Relaxed structures: GaAs0.5Sb0.5/In0.125Al0.875As on In0.0625Ga0.9375As(001)

Each layer is strained to the substrate's lattice, and an alloy is one quasirandom cell.

Bulk In0.125Al0.875As, strained in its (001) plane (In0.125Al0.875As), relaxed in r2SCAN+rVV10:
{"group": "C2", "cell": {"a": 11.356, "b": 11.356, "c": 11.506, "beta": 90.0}, "sites": [["Al", "4c", 0.1231, 0.3748, 0.8729], ["Al", "4c", 0.1233, 0.3752, 0.377], ["Al", "4c", 0.1246, 0.623, 0.6227], ["Al", "4c", 0.1247, 0.127, 0.1272], ["Al", "4c", 0.1252, 0.1269, 0.6231], ["Al", "4c", 0.1254, 0.623, 0.127], ["Al", "4c", 0.1269, 0.8747, 0.377], ["As", "2a", 0, 0.25, 0], ["As", "2a", 0, 0.7379, 0], ["As", "2b", 0, 0.2515, 0.5], ["As", "2b", 0, 0.7499, 0.5], ["As", "4c", 0.0009, 0.4993, 0.2519], ["As", "4c", 0.006, 0.006, 0.2576], ["As", "4c", 0.2435, 0.2444, 0.2595], ["As", "4c", 0.244, 0.5063, 0.9923], ["As", "4c", 0.2493, 0.4993, 0.4981], ["As", "4c", 0.2499, 0.2499, 0.7499], ["In", "4c", 0.1271, 0.8756, 0.8729]]}

A superlattice of the two layers (20 Al, 38 As, 24 Ga, 4 In and 10 Sb atoms), relaxed in r2SCAN:
96
Lattice="8.0299 0 0 0 8.0299 0 0 0 35.4254" pbc="T T T"
Ga 0.01 0.001 0.831
Ga 7.98 4.013 0.772
Ga 4.075 4.043 0.854
Ga 4.002 8.011 0.875
As 6.038 0.009 2.259
As 6.053 4 2.271
As 1.986 8.027 2.301
Sb 1.984 4.029 2.371
Ga 6.031 1.998 3.723
Ga 6.083 6.025 3.662
Ga 2.003 1.893 3.846
Ga 1.911 6.15 3.83
As 4.054 1.953 5.211
As 7.994 1.97 5.212
As 7.965 6.065 5.225
Sb 4.047 6.051 5.282
Ga 8.019 4.015 6.577
Ga 7.935 0.008 6.692
Ga 4.014 3.877 6.696
Ga 4.126 0.114 6.816
Sb 1.977 0.038 8.278
As 6.072 0.053 8.26
Sb 1.964 3.967 8.267
Sb 6.055 3.982 8.268
Ga 6.027 6.145 9.713
Ga 6.124 1.904 9.837
Ga 2.013 6.016 9.838
Ga 1.884 2.003 9.962
Sb 4.047 1.961 11.4
As 7.974 1.954 11.418
Sb 4.063 6.078 11.403
Sb 7.991 6.053 11.403
Ga 7.913 3.901 12.863
Ga 4.157 4.014 12.941
Ga 8.023 0.093 13.002
Ga 4.013 0.011 13.111
Sb 2.002 3.975 14.362
As 6.053 3.974 14.444
As 6.054 0.033 14.485
As 1.969 0.057 14.476
Ga 6.105 6.006 15.829
Ga 1.907 6.085 15.843
Ga 2.03 1.966 16.011
Ga 6.015 2.016 15.954
As 0.001 5.936 17.317
As 8.025 2.089 17.366
Sb 3.999 6.034 17.362
As 4.033 1.994 17.456
Al 0.023 4.029 18.847
Al 3.993 3.946 18.931
In 0.005 8.011 18.875
Al 4.008 0.066 18.959
As 6.044 4.107 20.266
As 1.986 4.002 20.366
As 5.944 7.944 20.395
As 2.081 0.014 20.459
Al 2.021 6.005 21.825
Al 6.011 5.995 21.83
Al 2.001 2.025 21.852
In 6.035 2.043 21.853
As 0.002 6.017 23.253
As 4.015 6.006 23.269
As 0.101 2.011 23.375
As 3.92 2.019 23.356
Al 0.016 4.039 24.731
Al 4.003 4.03 24.719
Al 0.013 8.005 24.728
Al 4.003 8.012 24.717
As 2.023 4.029 26.141
As 6.01 4.017 26.122
As 6.019 8.027 26.141
As 2.011 8.018 26.16
Al 2.025 2.023 27.558
Al 6.006 2.02 27.56
Al 2.024 6.009 27.559
Al 6.004 6.01 27.561
As 0.004 2.106 28.939
As 0.012 5.926 28.919
As 4.012 2.009 29.023
As 4 6.021 28.999
Al 0.02 4.029 30.448
Al 4.001 4.032 30.443
In 0.037 8.02 30.448
Al 3.988 8.014 30.434
As 6.023 4.115 31.824
As 2.015 4.018 31.916
As 5.921 7.925 31.882
As 2.119 0.001 32.013
Al 2.036 2.031 33.386
In 5.985 2.011 33.352
Al 2.028 6.003 33.394
Al 6.007 6.017 33.367
As 0.077 1.994 34.834
As 4.03 6.018 34.83
As 8.02 6.035 34.785
As 3.928 2.018 34.926
